Relaxed structures: Pm-3m TmIn3(110) on F-43m GaAs(110)

3 cells of TmIn3(110) on 4 of GaAs(110), with [1-11] along [1-10]; the film is strained by +1.3% and +1.3% in the plane and −0.7% along its normal. The learned potential PET-MAD placed the film on the substrate, for up to three pairs of terminations. DFT then relaxed up to 6 Å on each side of the interface, with the rest of the substrate held and the rest of the film rigid, and the same atoms of each slab alone.

The interface (48 As, 48 Ga, 36 In and 12 Tm atoms), relaxed in r2SCAN+rVV10:
144
Lattice="7.9899 0 0 0 11.2994 0 0 0 50.4" pbc="T T F"
As 3.987 1.229 7.399
As 7.982 1.229 7.399
As 3.987 6.878 7.399
As 7.982 6.878 7.399
Ga 1.99 2.421 8.068
Ga 5.985 2.421 8.068
Ga 1.99 8.071 8.068
Ga 5.985 8.071 8.068
Ga 3.994 0.015 9.552
Ga 7.989 0.015 9.552
Ga 3.994 5.665 9.552
Ga 7.989 5.665 9.552
As 1.995 4.246 9.652
As 5.99 4.246 9.652
As 1.995 9.896 9.652
As 5.99 9.896 9.652
As 3.994 1.387 11.618
As 7.989 1.387 11.618
Ga 1.997 2.811 11.649
Ga 5.992 2.811 11.649
As 3.994 7.037 11.618
As 7.989 7.037 11.618
Ga 1.997 8.46 11.649
Ga 5.992 8.46 11.649
Ga 0 0 13.631
Ga 3.995 0 13.631
As 1.998 4.237 13.631
As 5.992 4.237 13.631
Ga 0 5.65 13.631
Ga 3.995 5.65 13.631
As 1.998 9.887 13.631
As 5.992 9.887 13.631
As 0 1.412 15.629
As 3.995 1.412 15.629
Ga 1.998 2.825 15.629
Ga 5.992 2.825 15.629
As 0 7.062 15.629
As 3.995 7.062 15.629
Ga 1.998 8.475 15.629
Ga 5.992 8.475 15.629
Ga 0 0 17.626
Ga 3.995 0 17.626
As 1.998 4.237 17.626
As 5.992 4.237 17.626
Ga 0 5.65 17.626
Ga 3.995 5.65 17.626
As 1.998 9.887 17.626
As 5.992 9.887 17.626
As 0 1.412 19.624
As 3.995 1.412 19.624
Ga 1.998 2.825 19.624
Ga 5.992 2.825 19.624
As 0 7.062 19.624
As 3.995 7.062 19.624
Ga 1.998 8.475 19.624
Ga 5.992 8.475 19.624
Ga 0 0 21.621
Ga 3.995 0 21.621
As 1.998 4.237 21.621
As 5.992 4.237 21.621
Ga 0 5.65 21.621
Ga 3.995 5.65 21.621
As 1.998 9.887 21.621
As 5.992 9.887 21.621
As 0 1.412 23.619
As 3.995 1.412 23.619
Ga 1.998 2.825 23.619
Ga 5.992 2.825 23.619
As 0 7.062 23.619
As 3.995 7.062 23.619
Ga 1.998 8.475 23.619
Ga 5.992 8.475 23.619
As 6.003 4.237 25.62
As 1.981 4.285 25.598
Ga 4.015 5.664 25.646
Ga 7.965 5.688 25.629
As 1.989 9.832 25.648
As 5.998 9.911 25.602
Ga 0.02 11.298 25.623
Ga 3.969 11.261 25.58
As 3.966 1.439 27.5
As 7.986 1.412 27.628
Ga 5.952 2.834 27.624
Ga 1.994 2.852 27.56
Ga 2.053 8.361 27.634
Ga 5.933 8.59 27.643
As 4.076 6.998 27.713
As 7.925 7.089 27.655
As 2.125 4.307 29.549
Ga 3.936 0.285 29.637
Ga 7.782 5.563 29.564
As 2.152 9.822 29.638
Ga 0.036 11.222 29.577
As 5.949 3.87 29.83
As 5.852 9.922 29.772
Ga 4.208 5.812 29.979
In 3.38 2.558 31.476
Tm 6.265 1.278 31.601
Tm 3.961 8.618 31.645
In 6.706 6.917 31.723
Tm 1.254 4.971 32.033
In 1.072 10.821 32.029
In 6.454 4.065 33.253
In 3.92 5.857 33.279
In 1.271 7.808 33.329
In 6.518 9.64 33.298
In 3.9 0.075 33.372
In 0.994 2.203 33.385
Tm 3.834 3.033 34.815
In 6.483 1.181 34.918
Tm 6.542 6.825 34.937
In 3.874 8.65 34.908
Tm 1.201 10.597 35.021
In 1.195 4.939 35.067
In 3.882 0.227 36.534
In 1.202 2.122 36.538
In 6.519 3.966 36.486
In 3.869 5.865 36.531
In 1.23 7.746 36.521
In 6.485 9.675 36.5
Tm 6.531 1.166 38.153
In 3.868 3.051 38.153
Tm 1.204 4.932 38.153
In 6.531 6.817 38.153
Tm 3.867 8.699 38.153
In 1.205 10.584 38.153
In 3.898 0.203 39.792
In 1.169 2.135 39.798
In 6.561 3.97 39.792
In 3.832 5.901 39.798
In 1.234 7.736 39.792
In 6.495 9.668 39.798
Tm 3.868 3.048 41.331
Tm 6.531 6.815 41.331
Tm 1.204 10.581 41.331
In 6.531 1.164 41.648
In 1.204 4.93 41.648
In 3.867 8.697 41.648
In 3.923 0.189 42.974
In 1.156 2.143 42.974
In 6.586 3.956 42.974
In 3.819 5.91 42.974
In 1.26 7.722 42.974
In 6.483 9.676 42.974

The strained slab of Pm-3m TmIn3(110) alone (36 In and 12 Tm atoms), relaxed in r2SCAN+rVV10:
48
Lattice="7.9899 0 0 0 11.2994 0 0 0 25.6" pbc="T T F"
In 3.85 3.074 7.144
In 6.513 6.84 7.144
In 1.187 10.607 7.144
Tm 6.514 1.19 7.444
Tm 1.187 4.957 7.444
Tm 3.851 8.723 7.444
In 3.802 0.294 8.706
In 1.235 2.087 8.707
In 6.466 4.061 8.706
In 3.898 5.853 8.707
In 1.139 7.827 8.706
In 6.562 9.62 8.707
In 6.515 1.19 10.481
Tm 3.852 3.073 10.509
In 1.189 4.956 10.481
Tm 6.515 6.84 10.509
In 3.852 8.723 10.481
Tm 1.188 10.606 10.509
In 3.874 0.231 11.989
In 1.167 2.149 11.989
In 6.537 3.997 11.989
In 3.83 5.916 11.989
In 1.21 7.764 11.989
In 6.494 9.682 11.989
Tm 6.516 1.189 13.655
In 3.854 3.074 13.655
Tm 1.19 4.955 13.655
In 6.517 6.84 13.655
Tm 3.853 8.722 13.655
In 1.19 10.607 13.655
In 3.883 0.226 15.294
In 1.155 2.158 15.3
In 6.547 3.993 15.294
In 3.818 5.924 15.3
In 1.22 7.759 15.294
In 6.481 9.691 15.3
Tm 3.853 3.071 16.833
Tm 6.517 6.838 16.833
Tm 1.19 10.604 16.833
In 6.516 1.187 17.15
In 1.19 4.953 17.15
In 3.853 8.72 17.15
In 3.909 0.212 18.476
In 1.142 2.166 18.476
In 6.572 3.979 18.476
In 3.805 5.933 18.476
In 1.245 7.745 18.476
In 6.468 9.699 18.476

The interface (48 As, 48 Ga, 36 In and 12 Tm atoms), relaxed in r2SCAN+rVV10:
144
Lattice="7.9899 0 0 0 11.2994 0 0 0 50.4" pbc="T T F"
As 3.987 1.229 7.243
As 7.982 1.229 7.243
As 3.987 6.878 7.243
As 7.982 6.878 7.243
Ga 1.99 2.421 7.912
Ga 5.985 2.421 7.912
Ga 1.99 8.071 7.912
Ga 5.985 8.071 7.912
Ga 3.994 0.015 9.397
Ga 7.989 0.015 9.397
Ga 3.994 5.665 9.397
Ga 7.989 5.665 9.397
As 1.995 4.246 9.497
As 5.99 4.246 9.497
As 1.995 9.896 9.497
As 5.99 9.896 9.497
As 3.994 1.387 11.463
As 7.989 1.387 11.463
Ga 1.997 2.811 11.494
Ga 5.992 2.811 11.494
As 3.994 7.037 11.463
As 7.989 7.037 11.463
Ga 1.997 8.46 11.494
Ga 5.992 8.46 11.494
Ga 0 0 13.476
Ga 3.995 0 13.476
As 1.998 4.237 13.476
As 5.992 4.237 13.476
Ga 0 5.65 13.476
Ga 3.995 5.65 13.476
As 1.998 9.887 13.476
As 5.992 9.887 13.476
As 0 1.412 15.473
As 3.995 1.412 15.473
Ga 1.998 2.825 15.473
Ga 5.992 2.825 15.473
As 0 7.062 15.473
As 3.995 7.062 15.473
Ga 1.998 8.475 15.473
Ga 5.992 8.475 15.473
Ga 0 0 17.471
Ga 3.995 0 17.471
As 1.998 4.237 17.471
As 5.992 4.237 17.471
Ga 0 5.65 17.471
Ga 3.995 5.65 17.471
As 1.998 9.887 17.471
As 5.992 9.887 17.471
As 0 1.412 19.468
As 3.995 1.412 19.468
Ga 1.998 2.825 19.468
Ga 5.992 2.825 19.468
As 0 7.062 19.468
As 3.995 7.062 19.468
Ga 1.998 8.475 19.468
Ga 5.992 8.475 19.468
Ga 0 0 21.466
Ga 3.995 0 21.466
As 1.998 4.237 21.466
As 5.992 4.237 21.466
Ga 0 5.65 21.466
Ga 3.995 5.65 21.466
As 1.998 9.887 21.466
As 5.992 9.887 21.466
As 0 1.412 23.463
As 3.995 1.412 23.463
Ga 1.998 2.825 23.463
Ga 5.992 2.825 23.463
As 0 7.062 23.463
As 3.995 7.062 23.463
Ga 1.998 8.475 23.463
Ga 5.992 8.475 23.463
As 2.005 4.267 25.433
Ga 7.965 5.618 25.436
As 2.005 9.899 25.445
Ga 7.97 11.261 25.435
Ga 4.002 0.014 25.476
As 5.968 4.21 25.481
Ga 4.005 5.675 25.482
As 5.971 9.855 25.484
As 0.013 1.397 27.399
Ga 1.95 2.849 27.397
As 0.009 7.032 27.419
Ga 1.946 8.491 27.428
As 3.942 1.42 27.493
Ga 6.007 2.785 27.492
As 3.946 7.061 27.517
Ga 6.005 8.433 27.498
As 6.067 4.323 29.416
Ga 3.921 5.514 29.436
As 6.046 10.037 29.38
Ga 3.898 11.172 29.401
Ga 0.123 0.119 29.483
As 1.912 4.019 29.522
Ga 0.126 5.74 29.502
As 1.881 9.69 29.55
In 0.973 2.077 31.366
In 0.86 7.713 31.377
In 6.251 9.336 31.887
In 3.583 0.439 31.963
In 6.242 3.741 31.979
In 3.539 6.073 31.991
In 0.892 4.82 33.152
In 3.582 8.81 33.222
In 6.227 1.01 33.272
Tm 0.875 10.529 33.441
Tm 3.553 3.119 33.573
Tm 6.29 6.718 33.558
In 0.855 2.112 34.935
In 0.959 7.666 34.944
In 3.569 0.214 35.032
In 6.223 3.938 35.137
In 3.574 5.909 35.084
In 6.223 9.579 35.076
Tm 6.236 1.125 36.613
Tm 0.906 4.892 36.595
Tm 3.554 8.689 36.615
In 0.908 10.548 36.6
In 3.543 3.012 36.657
In 6.243 6.794 36.654
In 3.57 0.195 38.24
In 0.906 2.081 38.245
In 6.233 3.962 38.24
In 3.569 5.848 38.245
In 0.907 7.728 38.24
In 6.232 9.614 38.245
In 6.233 1.138 39.825
Tm 3.571 3.02 39.8
In 0.906 4.905 39.825
Tm 6.234 6.787 39.8
In 3.569 8.671 39.825
Tm 0.908 10.553 39.8
In 3.519 0.232 41.587
In 0.951 2.047 41.583
In 6.182 3.998 41.587
In 3.614 5.814 41.583
In 0.855 7.764 41.587
In 6.277 9.58 41.583
Tm 6.231 1.138 42.928
Tm 0.904 4.905 42.928
Tm 3.567 8.671 42.928
In 3.565 3.02 43.15
In 6.228 6.786 43.15
In 0.902 10.553 43.15

The strained slab of Pm-3m TmIn3(110) alone (36 In and 12 Tm atoms), relaxed in r2SCAN+rVV10:
48
Lattice="7.9899 0 0 0 11.2994 0 0 0 25.6" pbc="T T F"
In 3.551 0.195 7.163
In 0.849 2.033 7.163
In 6.215 3.962 7.163
In 3.512 5.799 7.163
In 0.888 7.728 7.163
In 6.175 9.566 7.163
In 6.195 1.114 8.493
In 0.868 4.881 8.493
In 3.531 8.647 8.493
Tm 3.531 2.998 8.82
Tm 6.195 6.764 8.82
Tm 0.868 10.531 8.82
In 3.573 0.146 10.329
In 0.825 2.083 10.33
In 6.237 3.912 10.329
In 3.489 5.85 10.33
In 0.91 7.679 10.329
In 6.152 9.616 10.33
Tm 6.195 1.114 11.925
In 3.531 2.998 11.926
Tm 0.868 4.881 11.925
In 6.194 6.764 11.926
Tm 3.531 8.647 11.925
In 0.867 10.531 11.926
In 3.531 0.172 13.562
In 0.866 2.058 13.566
In 6.194 3.938 13.562
In 3.53 5.825 13.566
In 0.867 7.705 13.562
In 6.193 9.591 13.566
In 6.193 1.115 15.147
Tm 3.531 2.997 15.121
In 0.867 4.881 15.147
Tm 6.195 6.764 15.121
In 3.53 8.648 15.147
Tm 0.868 10.53 15.121
In 3.479 0.209 16.909
In 0.911 2.024 16.904
In 6.143 3.975 16.909
In 3.575 5.79 16.904
In 0.816 7.741 16.909
In 6.238 9.557 16.904
Tm 6.191 1.115 18.249
Tm 0.865 4.882 18.249
Tm 3.528 8.648 18.249
In 3.526 2.997 18.471
In 6.189 6.763 18.471
In 0.863 10.53 18.471
